Relaxed structures: amorphous SiO2/HfO2 with an oxide layer of 50% In and 50% Mg

Each slab has the added oxide between SiO2 below and HfO2 above. Learned potentials melted, quenched and relaxed it. DFT then relaxed only its middle, for up to 12 steps.

A slab (Hf24In4Mg4O106Si24), relaxed in r2SCAN:
162
Lattice="10.5 0 0 0 10.5 0 0 0 29" pbc="T T F"
O 0.076 7.246 5.369
O 2.615 6.814 5.545
O 3.907 4.44 5.95
O 7.717 6.801 5.899
O 5.443 2.107 6.036
O 1.752 9.341 6.011
O 6.523 4.466 6.087
Si 1.427 7.761 6.121
O 3.986 0.092 6.196
O 5.176 6.732 6.188
Si 9.23 7.217 6.298
Si 3.738 6.014 6.378
O 6.92 10.473 6.381
Si 5.208 3.607 6.513
O 9.103 8.836 6.484
Si 5.449 0.635 6.715
Si 6.545 5.991 6.654
Si 2.524 10.424 6.943
O 1.488 1.186 7.169
Si 8.323 10.082 7.152
O 9.539 5.99 7.343
O 9.348 0.839 7.354
O 10.342 3.313 7.383
O 1.266 7.563 7.738
Si 0.108 1.765 7.863
O 3.376 6.123 7.963
O 5.057 3.62 8.129
Si 10.142 4.735 8.163
O 5.37 0.556 8.335
O 6.45 5.825 8.305
O 2.964 9.984 8.462
O 7.96 9.428 8.578
Si 2.001 6.512 8.734
O 1.083 5.178 8.774
Si 5.653 4.68 9.193
Si 4.172 0.146 9.34
O 9.113 4.715 9.399
O 0.113 1.673 9.475
Si 6.858 9.277 9.855
O 5.119 9.354 9.93
O 6.79 3.808 10.071
O 4.65 5.386 10.168
O 2.409 7.123 10.165
O 3.606 1.238 10.341
O 6.98 7.816 10.546
Si 8.257 4.173 10.641
O 7.37 10.439 10.831
In 4.518 7.234 11.032
Si 10.348 1.89 11.068
O 9.237 3.059 11.282
In 8.895 7.43 11.406
O 1.359 2.093 11.658
Si 2.933 1.729 11.756
O 8.049 5.334 11.815
O 9.625 0.682 11.854
Mg 1.436 6.9 11.897
O 3.848 3.048 12.17
Si 8.093 0.221 12.254
O 1.999 5.116 12.275
O 1.913 8.648 12.417
Si 3.426 4.634 12.736
O 4.543 5.824 12.689
O 3.218 0.513 12.784
O 4.488 8.548 12.758
O 8.483 9.271 13.023
O 7.074 1.042 13.135
Si 3.102 9.376 13.151
Mg 5.632 2.401 13.29
Si 7.838 4.982 13.48
O 7.004 3.669 13.595
O 9.44 4.924 13.923
O 7.089 6.239 14.204
Mg 4.947 7.13 14.19
O 3.486 4.195 14.323
Si 9.198 9.385 14.532
O 0.309 9.546 14.601
O 0.465 6.948 14.806
O 2.996 9.421 14.795
O 5.043 1.613 14.949
O 8.749 0.357 15.134
O 3.128 6.683 15.124
Si 10.306 5.539 15.163
Si 2.847 5.148 15.448
O 8.647 8.236 15.458
Mg 3.508 0.706 15.568
In 6.893 1.168 15.605
O 1.214 4.652 15.558
In 0.185 0.754 15.912
O 5.687 7.87 15.885
Hf 1.69 8.164 15.941
O 1.943 1.791 15.962
Hf 7.452 6.898 16.178
O 9.201 5.528 16.37
O 10.024 2.519 16.753
O 6.886 2.878 16.847
O 3.429 4.559 16.863
O 0.714 9.606 17.167
O 3.993 0.004 17.347
Hf 1.551 3.3 17.251
O 6.73 10.449 17.337
O 6.748 5.237 17.448
O 1.467 6.641 17.432
O 3.271 8.202 17.44
Hf 8.651 3.748 17.736
Hf 5.299 8.881 17.656
Hf 5.195 3.653 17.879
O 7.175 7.818 17.983
O 0.129 4.241 18.279
O 3.035 2.628 18.405
O 9.648 7.715 18.576
O 5.426 2.087 19.019
Hf 7.137 0.846 19.13
Hf 3.619 0.868 19.144
O 8.278 2.433 19.09
Hf 0.118 6.103 19.114
Hf 3.041 6.83 19.089
O 5.003 7.427 19.142
Hf 0.139 9.341 19.068
Hf 6.766 6.306 19.201
O 5.29 4.836 19.512
O 8.628 5.244 19.453
O 1.977 5.192 19.636
O 5.312 10.119 19.61
O 8.831 10.184 19.606
O 1.87 10.422 19.61
O 1.479 7.82 19.695
O 0.033 0.991 21.278
O 3.523 0.99 21.277
O 7.03 0.986 21.275
O 0.036 6.238 21.259
O 3.519 6.238 21.26
O 7.029 6.232 21.257
O 0.031 3.708 21.471
O 3.531 3.709 21.471
O 7.031 3.704 21.461
O 0.034 8.963 21.461
O 3.529 8.963 21.461
O 7.031 8.959 21.454
Hf 1.781 4.826 21.749
Hf 5.282 4.82 21.744
Hf 8.781 4.819 21.744
Hf 1.781 10.082 21.758
Hf 5.282 10.076 21.753
Hf 8.783 10.076 21.754
Hf 0.033 7.486 22.845
Hf 3.529 7.487 22.846
Hf 7.031 7.485 22.84
Hf 0.031 2.239 22.865
Hf 3.531 2.24 22.864
Hf 7.031 2.237 22.861
O 1.78 0.944 23.24
O 5.281 0.941 23.231
O 8.781 0.939 23.233
O 1.78 6.193 23.224
O 5.279 6.192 23.211
O 8.782 6.189 23.212
O 1.781 3.388 23.284
O 5.284 3.385 23.283
O 8.777 3.384 23.282
O 1.781 8.636 23.277
O 5.283 8.632 23.272
O 8.78 8.629 23.27

A slab (Hf24In4Mg4O106Si24), relaxed in r2SCAN:
162
Lattice="10.5 0 0 0 10.5 0 0 0 29" pbc="T T F"
O 3.533 9.895 5.427
O 1.272 0.677 5.516
O 3.287 2.171 5.483
O 3.229 7.18 5.776
O 9.991 2.781 5.87
Si 2.821 0.724 6.03
O 2.45 4.68 5.994
O 9.232 0.253 6.219
O 5.011 3.895 6.17
Si 0.002 1.269 6.277
O 7.404 2.807 6.326
Si 3.462 3.5 6.39
Si 3.416 8.642 6.457
Si 2.376 6.126 6.688
Si 8.826 3.444 6.798
O 0.836 6.633 6.85
O 8.62 5.064 6.896
Si 6.089 3.212 7.174
O 1.993 8.897 7.253
O 7.237 9.408 7.344
O 4.726 8.61 7.391
Si 8.752 9.887 7.518
O 3.221 0.674 7.636
O 6.768 6.92 7.59
O 9.786 8.64 7.691
O 0.48 1.343 7.836
Si 0.744 7.982 7.78
O 5.498 1.942 7.996
O 3.233 3.182 7.989
Si 7.53 5.58 8.012
Si 6.188 8.374 8.008
O 6.457 4.384 8.225
O 3.021 6.167 8.203
O 9.069 2.975 8.34
Si 3.953 1.817 8.538
O 8.807 0.345 8.838
Si 9.789 1.639 8.897
O 1.094 7.513 9.316
O 8.2 5.801 9.479
Si 2.317 6.48 9.622
O 6.114 8.619 9.573
O 3.813 1.522 10.101
O 1.82 5.092 10.291
O 10.204 1.97 10.419
O 3.432 7.03 10.656
O 3.231 9.55 10.889
Si 7.745 6.035 11.011
Si 6.678 8.773 11.081
Si 3.219 0.61 11.302
O 6.186 5.556 11.333
O 7.799 7.635 11.32
O 7.172 10.23 11.445
O 5.974 2.966 11.541
O 1.71 1.014 11.634
Si 3.812 8.235 11.648
Si 0.471 2.01 11.841
Si 2.187 4.693 11.817
O 3.769 4.373 12.002
O 5.383 8.364 11.979
Si 5.407 4.329 12.094
O 8.699 5.338 12.106
O 1.109 3.489 12.193
In 6.231 1.188 12.431
O 4.161 0.711 12.633
O 1.705 5.795 12.872
O 9.958 1.711 13.069
O 3.222 8.076 13.153
Mg 10.42 5.091 13.431
O 5.769 4.573 13.727
O 7.434 1.705 13.951
In 7.729 5.5 13.991
O 1.546 0.26 14.237
Si 8.892 2.273 14.203
In 3.295 9.886 14.219
O 9.041 3.876 14.272
Mg 2.704 6.583 14.353
O 9.435 6.624 14.426
O 5.114 9.944 15.177
O 0.988 5.252 15.365
O 5.279 2.122 15.48
O 3.483 4.958 15.51
O 2.074 8.171 15.627
In 0.285 0.339 15.735
O 9.288 1.759 15.724
Hf 5.373 4.064 15.786
O 2.186 2.603 15.862
O 6.883 5.56 15.937
Hf 0.05 7.308 15.856
Si 2.051 4.216 16
Si 5.503 0.661 16.134
O 9.763 9.067 16.06
O 6.865 0.488 17.04
O 4.38 0.562 17.419
O 6.825 3.536 17.415
O 1.756 0.179 17.453
O 4.305 3.598 17.549
O 9.161 6.997 17.456
O 9.395 3.772 17.643
O 1.267 7.041 17.636
Hf 2.532 8.668 17.608
O 1.804 4.153 17.661
Hf 8.037 5.295 17.661
O 3.952 7.234 17.725
Mg 8.37 9.145 17.675
O 9.46 0.343 17.829
Hf 2.812 2.047 17.779
Hf 8.266 1.991 17.83
Mg 2.692 5.722 18.433
O 6.549 8.885 18.712
O 6.517 5.66 18.888
Hf 5.528 0.164 19.121
Hf 0.314 0.183 19.227
O 1.329 2.051 19.158
Hf 5.472 3.663 19.153
Hf 0.23 3.854 19.215
Hf 10.467 7.178 19.225
Hf 5.303 7.312 19.177
O 6.659 1.866 19.281
O 1.331 8.896 19.25
O 4.064 2.017 19.573
O 9.317 2.102 19.639
O 9.169 5.471 19.59
O 9.321 8.947 19.607
O 4.09 9.11 19.559
O 4.152 5.428 19.677
O 1.192 5.559 19.698
O 10.452 0.243 21.279
O 5.201 0.253 21.265
O 10.454 3.745 21.282
O 5.202 3.75 21.265
O 10.454 7.247 21.282
O 5.203 7.252 21.262
O 2.674 0.247 21.46
O 7.926 0.256 21.472
O 2.676 3.75 21.463
O 7.928 3.753 21.47
O 2.674 7.25 21.459
O 7.93 7.255 21.471
Hf 3.793 2 21.746
Hf 3.792 5.502 21.746
Hf 3.792 9 21.744
Hf 9.044 2.003 21.766
Hf 9.045 5.503 21.766
Hf 9.044 9.006 21.765
Hf 1.212 0.246 22.859
Hf 6.453 0.255 22.854
Hf 1.213 3.747 22.861
Hf 6.454 3.754 22.853
Hf 1.212 7.248 22.861
Hf 6.454 7.255 22.85
O 5.163 2.006 23.222
O 10.422 1.997 23.235
O 5.162 5.507 23.22
O 10.417 5.495 23.239
O 5.162 9.004 23.218
O 10.417 9.003 23.238
O 2.364 1.996 23.278
O 7.604 2.006 23.288
O 2.36 5.501 23.278
O 7.602 5.505 23.283
O 2.361 8.995 23.278
O 7.602 9.006 23.284

A slab (Hf24In4Mg4O106Si24), relaxed in r2SCAN:
162
Lattice="10.5 0 0 0 10.5 0 0 0 28" pbc="T T F"
O 6.418 1.572 5.161
O 6.151 4.342 5.187
O 4.098 6.416 5.162
O 1.29 6.825 5.206
O 8.534 3.008 5.334
O 9.166 7.465 5.307
O 7.341 9.453 5.468
O 0.769 2.7 5.733
Si 6.956 3.012 5.73
O 6.619 6.899 5.738
O 4.811 10.078 5.726
O 10.021 4.987 5.796
Si 5.498 5.743 5.794
Si 6.309 0.128 5.92
Si 10.364 6.546 5.936
Si 2.75 7.057 5.901
Si 7.791 7.989 6.021
Si 9.867 3.431 6.141
O 2.774 8.665 6.132
O 2.642 0.963 6.191
Si 3.431 10.082 6.555
Si 2.055 2.389 6.689
O 3.116 3.634 6.71
O 5.06 5.32 7.301
O 2.64 6.227 7.295
O 6.863 2.955 7.364
O 6.517 0.387 7.505
O 10.346 6.828 7.548
O 8.091 8.083 7.629
O 9.66 3.035 7.716
Si 3.524 4.917 7.654
O 1.585 2.335 8.247
O 3.594 10.123 8.161
Si 6.589 1.735 8.391
Si 9.029 7.041 8.468
O 8.13 5.674 8.642
O 5.006 1.813 8.946
Si 0.214 2.765 8.98
O 3.601 4.989 9.287
Si 4.176 0.479 9.404
O 7.473 1.425 9.729
O 9.462 7.964 9.668
O 0.208 4.204 9.784
O 0.22 1.484 10.037
Si 7.517 5.179 10.111
O 5.184 10.023 10.202
O 2.855 0.822 10.298
O 6.017 5.676 10.274
Si 4.403 5.861 10.47
O 4.329 7.547 10.466
O 1.036 9.367 10.481
O 7.457 3.664 10.613
Si 1.339 0.478 10.717
Si 10.481 8.2 10.845
Si 10.317 5.235 10.98
O 8.793 5.748 10.997
O 0.721 6.686 11.076
Si 7.537 2.155 11.224
Si 5.249 8.728 11.165
O 6.825 8.248 11.298
O 3.705 5.476 11.836
O 8.9 1.927 12.004
O 9.56 8.575 12.096
O 6.332 1.798 12.297
O 0.086 4.444 12.326
O 1.322 0.598 12.354
Mg 2.364 6.689 12.377
Si 7.973 8.301 12.482
O 4.682 9.209 12.622
O 7.889 6.912 13.303
In 10.255 1.493 13.395
O 7.575 9.55 13.383
In 2.84 10.08 13.646
O 4.051 1.444 13.666
Si 5.669 1.789 13.797
O 2.444 8.073 13.772
Si 0.483 4.607 13.872
O 1.604 5.733 14
O 0.948 3.082 14.233
Mg 5.859 8.915 14.185
O 5.908 3.197 14.562
O 6.138 0.598 14.927
O 9.771 4.829 14.915
In 2.835 2.587 14.999
O 4.877 7.457 15.02
O 9.664 0.612 15.082
Mg 8.037 10.151 15.15
O 3.646 4.491 15.246
In 8.3 6.514 15.211
O 1.869 0.67 15.261
Hf 3.061 6.671 15.284
O 7.277 8.443 15.821
Hf 5.403 4.148 16.279
O 6.855 5.674 16.49
O 2.494 8.041 16.642
O 4.132 2.252 16.687
Hf 0.357 0.825 16.775
O 9.473 2.533 16.86
Hf 0.069 4.304 16.934
O 9.513 6.22 16.925
Hf 5.601 0.8 17.027
O 4.411 5.991 16.986
Hf 5.713 7.617 16.97
O 10.137 9.389 17.049
O 4.756 9.451 16.956
O 1.627 5.601 17.139
O 6.54 2.627 17.173
O 1.504 2.796 17.174
Mg 0.564 7.557 17.507
O 7.392 0.327 17.768
O 1.983 0.411 18.122
Hf 3.093 9.213 18.332
Hf 3.046 2.259 18.43
Hf 8.19 2.494 18.392
O 7.216 7.757 18.389
Hf 8.219 5.978 18.511
Hf 3.079 6.081 18.496
Hf 8.687 9.366 18.451
O 4.513 0.791 18.847
O 3.887 4.125 18.785
O 7.312 4.267 18.823
O 9.851 4.292 18.804
O 9.672 0.746 18.873
O 4.511 7.66 18.858
O 9.684 7.631 19.001
O 1.91 7.721 18.998
O 3.3 2.439 20.544
O 8.55 2.439 20.547
O 3.3 5.941 20.544
O 8.55 5.94 20.546
O 3.3 9.439 20.543
O 8.55 9.437 20.545
O 0.577 2.436 20.746
O 5.829 2.438 20.742
O 0.578 5.936 20.744
O 5.829 5.937 20.741
O 0.578 9.437 20.743
O 5.828 9.439 20.74
Hf 4.717 0.689 21.028
Hf 9.967 0.684 21.031
Hf 4.717 4.189 21.027
Hf 9.966 4.185 21.032
Hf 4.716 7.688 21.026
Hf 9.965 7.686 21.031
Hf 2.053 2.436 22.131
Hf 7.302 2.437 22.131
Hf 2.053 5.935 22.131
Hf 7.303 5.937 22.131
Hf 2.054 9.435 22.13
Hf 7.301 9.437 22.13
O 3.35 0.688 22.5
O 8.599 0.686 22.503
O 3.348 4.188 22.499
O 8.598 4.189 22.505
O 3.35 7.688 22.502
O 8.599 7.688 22.506
O 0.908 0.685 22.556
O 6.157 0.689 22.553
O 0.908 4.186 22.559
O 6.157 4.189 22.555
O 0.909 7.686 22.556
O 6.158 7.689 22.553

A slab (Hf24In4Mg4O106Si24), relaxed in r2SCAN:
162
Lattice="10.5 0 0 0 10.5 0 0 0 29" pbc="T T F"
O 2.559 4.74 5.44
O 5.259 4.156 5.51
O 4.433 6.752 5.454
O 10.474 4.151 5.777
Si 4.066 5.213 5.888
O 2.59 8.597 5.887
O 5.133 9.379 5.95
O 5.955 1.586 5.995
O 7.864 3.404 6.188
O 10.284 9.016 6.165
Si 4.122 8.143 6.293
Si 6.244 3.152 6.374
Si 1.242 4.993 6.392
O 0.971 6.608 6.423
O 7.634 10.082 6.451
Si 6.064 0.06 6.608
Si 1.165 8.214 6.594
Si 9.262 3.897 6.852
Si 8.955 9.348 7.09
O 3.843 5.244 7.487
O 9.126 5.378 7.494
O 8.441 7.936 7.664
O 5.896 3.523 7.92
O 1.379 4.453 7.943
O 4.256 7.725 7.891
O 5.434 0.229 8.108
O 9.848 2.943 8.067
O 1.408 8.662 8.127
O 6.817 6.023 8.268
Si 8.358 6.497 8.344
O 9.446 10.3 8.305
Si 3.867 6.323 8.681
Si 0.545 3.571 9.041
Si 6.134 4.733 8.981
O 2.591 6.683 9.546
O 7.412 0.751 9.565
Si 1.769 8.1 9.616
Si 5.803 0.578 9.651
O 1.258 2.341 9.74
O 4.844 5.525 9.743
Si 8.777 10.439 9.812
O 8.803 6.41 9.891
O 0.229 4.75 10.075
O 6.894 4.059 10.222
O 5.287 1.961 10.336
O 0.456 7.589 10.377
O 2.616 9.15 10.507
O 5.149 9.852 10.493
O 9.959 0.627 10.652
Si 10.222 6.163 10.653
O 8.302 9.189 10.724
Si 0.581 1.653 11.059
Si 6.238 2.943 11.276
Si 3.953 9.312 11.433
O 10.4 2.897 11.94
O 1.787 1.342 12.036
O 7.374 2.058 11.957
Mg 4.477 5.549 11.955
O 4.31 7.812 12.07
O 10.4 5.863 12.25
O 5.403 3.794 12.346
Si 8.086 8.951 12.347
O 8.439 7.368 12.498
O 2.95 4.548 12.704
O 3.759 10.248 12.726
O 6.511 8.865 12.783
Hf 1.714 3.131 13.034
In 8.748 2.819 13.176
Si 9.194 6.211 13.276
O 8.921 9.936 13.25
O 8.298 4.866 13.423
Si 5.402 7.847 13.379
O 5.692 6.263 13.546
Si 3.968 0.547 14.116
O 3.17 2.04 14.1
Mg 4.374 3.706 14.055
O 5.46 0.861 14.504
O 0.699 2.962 14.734
Mg 6.822 5.1 14.75
O 9.601 6.779 14.745
O 4.87 8.47 14.758
O 2.204 7.05 14.852
O 8.604 2.074 15.053
Mg 9.042 10.469 15.068
O 3.062 10.44 15.341
O 5.767 3.638 15.523
O 3.277 4.373 15.595
In 1.687 8.84 15.576
O 0.455 10.461 15.567
Hf 1.72 1.594 15.817
In 6.724 1.609 15.975
O 8.269 4.964 16.106
O 7.383 9.99 16.068
Si 9.382 6.139 16.249
Hf 2.187 5.843 16.37
Hf 5.734 9.005 16.487
O 0.247 5.266 16.567
Hf 9.45 3.263 16.858
Hf 4.496 3.679 17.198
O 0.517 2.116 17.344
O 2.919 2.334 17.305
O 5.746 7.249 17.332
O 8.951 7.311 17.251
O 1.723 7.686 17.39
O 8.311 1.765 17.506
O 5.511 1.97 17.636
O 3.545 5.44 17.903
O 4.752 9.891 17.886
O 1.986 10.237 18.542
O 9.199 4.136 18.555
O 5.797 4.589 18.69
O 9.894 9.691 18.844
Hf 1.762 1.558 19.008
Hf 4.997 6.458 18.969
Hf 8.629 8.173 19.023
O 7.264 9.773 19.137
Hf 5.354 0.734 19.213
Hf 8.702 0.801 19.228
Hf 1.566 8.414 19.206
In 7.672 4.705 19.646
O 7.029 6.877 19.727
O 3.364 7.514 19.726
O 3.627 1.78 19.772
O 10.412 1.796 19.823
O 6.982 1.875 19.837
O 10.389 7.375 19.779
O 1.671 0.548 21.403
O 5.169 0.549 21.403
O 8.673 0.549 21.404
O 1.669 5.8 21.402
O 5.171 5.8 21.402
O 8.672 5.8 21.401
O 1.671 3.074 21.596
O 5.171 3.075 21.598
O 8.668 3.075 21.595
O 1.67 8.326 21.594
O 5.171 8.326 21.597
O 8.67 8.325 21.595
Hf 3.42 1.959 21.886
Hf 6.919 1.96 21.887
Hf 10.419 1.96 21.885
Hf 3.42 7.211 21.884
Hf 6.92 7.211 21.885
Hf 10.419 7.21 21.884
Hf 1.671 4.546 22.985
Hf 5.171 4.546 22.985
Hf 8.67 4.547 22.985
Hf 1.671 9.796 22.986
Hf 5.171 9.796 22.987
Hf 8.672 9.796 22.987
O 3.42 0.59 23.361
O 6.92 0.589 23.36
O 10.421 0.59 23.361
O 3.42 3.399 23.411
O 6.92 3.398 23.413
O 10.42 3.399 23.408
O 3.419 5.84 23.358
O 6.922 5.84 23.358
O 10.419 5.84 23.358
O 3.419 8.648 23.41
O 6.921 8.648 23.412
O 10.421 8.648 23.41

A slab (Hf24In4Mg4O106Si24), relaxed in r2SCAN:
162
Lattice="10.5 0 0 0 10.5 0 0 0 28" pbc="T T F"
O 8.712 0.802 5.007
O 0.924 1.578 5.122
O 3.571 0.845 5.174
O 9.361 3.34 5.249
O 3.072 6.178 5.163
O 2.744 3.464 5.263
O 8.337 8.736 5.448
O 6.132 10.405 5.405
Si 9.87 1.815 5.586
O 0.664 5.128 5.57
O 4.128 8.732 5.633
Si 2.43 1.911 5.691
O 8.807 6.131 5.658
Si 2.249 4.91 5.811
Si 7.721 10.218 5.75
Si 4.583 10.281 5.932
Si 9.651 4.77 5.993
Si 3.612 7.319 6.219
Si 8.448 7.494 6.489
O 4.711 6.505 7.097
O 9.931 1.533 7.19
O 7.008 7.413 7.183
O 2.352 7.602 7.229
O 2.51 1.845 7.318
O 2.392 4.998 7.436
O 7.852 10.403 7.363
O 4.439 0.126 7.535
O 9.295 4.494 7.565
O 9.434 7.773 7.767
O 7.606 2.42 7.859
O 6.715 4.896 7.947
Si 8.604 1.15 8.044
Si 6.062 6.389 7.957
Si 3.667 1.329 8.336
Si 7.96 3.932 8.318
Si 2.115 6.365 8.267
O 4.771 2.489 8.713
O 0.69 6.547 9.074
Si 9.851 7.452 9.26
O 9.21 0.924 9.494
O 3.166 6.51 9.487
O 5.761 6.779 9.494
O 3.142 0.546 9.681
O 8.448 3.864 9.872
O 10.035 8.912 9.993
O 8.608 6.787 10.081
Si 4.93 2.82 10.315
Si 4.401 7.078 10.336
O 4.507 8.753 10.47
Si 9.187 10.214 10.547
O 6.044 3.982 10.667
Si 3.33 9.91 10.847
O 3.513 3.362 10.852
O 7.687 10.073 11.021
O 5.49 1.548 11.162
Si 7.588 3.928 11.222
O 2.054 9.042 11.169
Si 8.292 6.861 11.705
Mg 6.096 9.362 11.699
O 4.371 6.453 11.811
O 9.956 0.131 11.927
O 7.822 5.308 12.081
O 4.001 0.021 12.195
O 7.036 7.715 12.315
O 7.875 2.835 12.388
In 3.936 4.569 12.407
O 9.673 7.279 12.387
In 0.474 8.854 12.351
Mg 8.244 0.88 12.789
Si 5.03 1.253 12.784
O 5.159 2.931 13.249
O 6.318 0.316 13.334
In 6.909 3.885 14.087
O 2.975 4.243 14.213
Mg 6.652 7.338 14.204
O 4.217 1 14.375
O 0.586 8.689 14.42
O 5.525 5.624 14.535
O 2.578 6.909 14.516
O 9.079 0.517 14.635
O 0.064 6.077 14.952
Si 1.13 7.309 15.077
O 7.086 2.089 15.198
O 8.363 7.582 15.23
O 8.194 4.897 15.283
In 3.284 2.538 15.363
Hf 3.768 5.654 15.438
O 5.906 8.775 15.371
Mg 9.474 9.253 15.438
Hf 5.679 0.354 15.555
Si 9.08 6.169 15.62
O 1.6 1.497 15.697
Si 8.346 1.308 15.824
O 7.546 0.12 16.695
O 1.159 7.581 16.668
O 5.119 2.107 16.802
O 9.255 2.226 16.81
O 3.266 4.109 16.886
O 4.062 7.026 16.943
O 4.652 9.978 17.245
O 10.025 10.054 17.238
Hf 0.639 1.27 17.295
O 9.29 6.324 17.282
Hf 5.797 8.261 17.317
O 0.693 3.204 18.131
O 6.098 6.409 18.196
O 7.513 8.461 18.398
O 2.301 1.176 18.46
Hf 5.891 2.702 18.513
O 7.416 4.228 18.546
Hf 0.746 7.055 18.476
Hf 2.566 3.513 18.692
Hf 8.591 10.176 18.67
O 7.492 1.575 18.838
Hf 9.115 3.117 18.778
O 2.097 5.496 18.829
Hf 8.021 6.301 18.842
Hf 3.965 6.474 18.853
O 2.288 8.292 18.914
Hf 3.423 10.053 18.856
O 9.952 1.224 19.324
O 4.547 4.492 19.271
O 9.875 8.23 19.349
O 4.782 8.367 19.308
O 4.71 1.312 19.389
O 9.761 5.013 19.386
O 3.371 3.051 20.948
O 8.626 3.069 20.948
O 8.629 6.569 20.947
O 3.377 6.54 20.954
O 3.37 10.063 20.957
O 8.623 10.058 20.956
O 0.648 3.062 21.15
O 5.9 3.06 21.136
O 0.656 6.563 21.147
O 5.902 6.556 21.137
O 0.649 10.059 21.162
O 5.895 10.061 21.152
Hf 4.779 1.311 21.438
Hf 10.036 1.312 21.44
Hf 4.78 4.806 21.432
Hf 10.036 4.815 21.433
Hf 4.787 8.306 21.435
Hf 10.036 8.309 21.445
Hf 2.12 3.058 22.537
Hf 7.364 3.064 22.528
Hf 2.119 6.554 22.539
Hf 7.37 6.56 22.528
Hf 2.121 10.058 22.546
Hf 7.367 10.062 22.536
O 3.41 1.311 22.914
O 8.656 1.318 22.902
O 3.409 4.798 22.908
O 8.656 4.819 22.899
O 3.411 8.302 22.902
O 8.659 8.311 22.912
O 0.969 1.312 22.97
O 6.217 1.317 22.961
O 0.966 4.812 22.966
O 6.215 4.811 22.957
O 0.971 8.304 22.976
O 6.22 8.307 22.96

A slab (Hf24In4Mg4O106Si24), relaxed in r2SCAN:
162
Lattice="10.5 0 0 0 10.5 0 0 0 28" pbc="T T F"
O 4.519 5.859 5.004
O 6.736 7.377 5.143
O 4.384 8.617 5.106
O 4.951 3.143 5.339
O 5.227 0.574 5.541
O 8.844 5.83 5.481
Si 5.155 7.275 5.527
O 8.979 3.137 5.68
O 2.621 10.382 5.793
O 0.638 4.596 5.938
Si 4.517 4.554 5.995
Si 4.161 9.939 6.012
Si 8.043 7.101 6.078
O 9.036 8.365 6.14
O 8.569 0.456 6.186
O 1.422 2.11 6.248
Si 9.541 4.578 6.197
Si 5.426 1.963 6.356
Si 8.461 1.982 6.702
O 3.075 4.313 6.688
Si 1.598 0.597 6.829
Si 1.624 3.633 6.802
O 6.899 2.22 6.921
Si 9.264 9.726 6.976
O 0.322 10.137 7.021
O 5.689 4.797 7.102
O 5.017 7.252 7.153
O 7.51 6.721 7.575
O 4.508 1.939 7.71
O 4.37 9.854 7.652
O 9.303 4.631 7.83
Si 6.006 6.187 7.874
O 9.339 2.092 8.083
O 2.257 0.732 8.307
O 1.1 3.578 8.355
O 8.564 9.489 8.444
Si 3.866 0.668 8.493
Si 10.008 3.449 8.715
O 5.785 5.819 9.461
O 5.853 3.171 9.804
O 7.039 0.717 9.913
Si 8.345 10.204 9.881
O 4.436 0.846 9.997
O 9.617 0.592 10.218
O 9.929 3.619 10.309
Si 5.803 1.644 10.399
Si 5.686 4.615 10.576
O 8.151 8.934 10.872
O 4.227 4.605 11.368
O 1.564 5.026 11.392
O 2.178 0.243 11.587
Si 0.294 4.036 11.647
O 6.845 4.63 11.723
In 0.188 0.674 11.85
O 6.135 7.644 11.923
O 5.96 1.93 12.003
O 3.463 6.997 11.98
Si 3.007 5.419 12.117
Mg 7.727 2.926 12.271
Si 7.57 8.405 12.273
O 0.729 2.66 12.444
O 4.379 9.446 12.455
O 9.596 4.534 12.626
Si 4.696 7.857 12.626
Si 3.114 10.364 12.778
O 10.339 9.512 12.986
O 8.746 1.403 13.053
Mg 7.941 5.479 13.1
O 8.415 7.344 13.13
O 7.229 9.693 13.18
O 2.84 5.048 13.676
O 3.404 1.154 13.823
In 5.049 2.489 13.827
Si 7.676 0.512 13.988
O 2.317 9.513 13.983
Si 0.75 8.964 14.137
In 9.966 3.018 14.233
O 4.87 7.427 14.191
O 7.879 3.426 14.37
O 0.63 7.384 14.394
O 6.347 1.167 14.592
O 7.678 5.752 15.098
Mg 9.222 7.045 15.07
O 8.51 0.156 15.334
O 4.999 3.884 15.294
In 1.844 5.895 15.256
O 0.037 4.751 15.445
Hf 2.149 0.755 15.476
O 0.831 2.163 15.573
Hf 6.194 6.995 15.587
O 0.53 9.765 15.559
O 7.664 8.33 15.881
Hf 7.445 3.906 16.28
Si 7.932 9.786 16.566
O 3.153 1.921 16.834
O 2.337 4.615 16.947
O 9.905 7.359 16.933
O 6.122 5.388 17.044
O 2.258 7.362 17.012
O 9.137 2.436 17.056
O 2.486 10.019 17.071
Hf 4.245 3.657 17.188
Hf 0.202 3.785 17.249
O 5.384 7.816 17.166
O 6.094 2.735 17.36
O 6.688 10.382 17.395
Hf 0.67 8.89 17.472
O 8.81 4.823 17.582
Mg 3.897 8.835 17.706
O 9.17 9.851 17.664
Hf 9.515 1.17 18.636
Hf 2.367 6.114 18.635
Hf 9.422 6.426 18.614
Hf 2.608 0.958 18.684
Hf 5.894 1.193 18.664
O 0.575 5.133 18.736
O 4.159 5.096 18.68
Hf 5.69 6.521 18.679
O 0.771 10.431 18.821
O 0.674 2.42 18.903
O 4.273 10.391 18.855
O 4.127 2.433 19.121
O 7.6 7.239 19.102
O 0.68 7.641 19.162
O 3.968 7.559 19.212
O 7.711 1.897 19.276
O 2.404 1.123 20.818
O 5.896 1.121 20.819
O 9.391 1.121 20.82
O 2.4 6.379 20.793
O 5.894 6.375 20.797
O 9.392 6.376 20.794
O 2.401 3.65 21.003
O 5.896 3.647 21.013
O 9.397 3.647 21.008
O 2.403 8.906 20.991
O 5.905 8.904 20.994
O 9.4 8.905 20.992
Hf 0.649 2.535 21.3
Hf 4.148 2.532 21.305
Hf 7.645 2.533 21.306
Hf 0.651 7.79 21.271
Hf 4.152 7.787 21.273
Hf 7.651 7.786 21.276
Hf 2.4 5.128 22.382
Hf 5.896 5.128 22.389
Hf 9.398 5.127 22.384
Hf 2.404 10.365 22.395
Hf 5.903 10.365 22.398
Hf 9.401 10.365 22.397
O 0.647 6.419 22.743
O 0.65 1.161 22.77
O 4.15 1.159 22.779
O 7.645 1.162 22.781
O 0.65 3.98 22.818
O 4.145 3.977 22.825
O 7.648 3.98 22.824
O 4.146 6.419 22.75
O 7.645 6.42 22.752
O 0.652 9.217 22.809
O 4.154 9.216 22.809
O 7.655 9.216 22.815
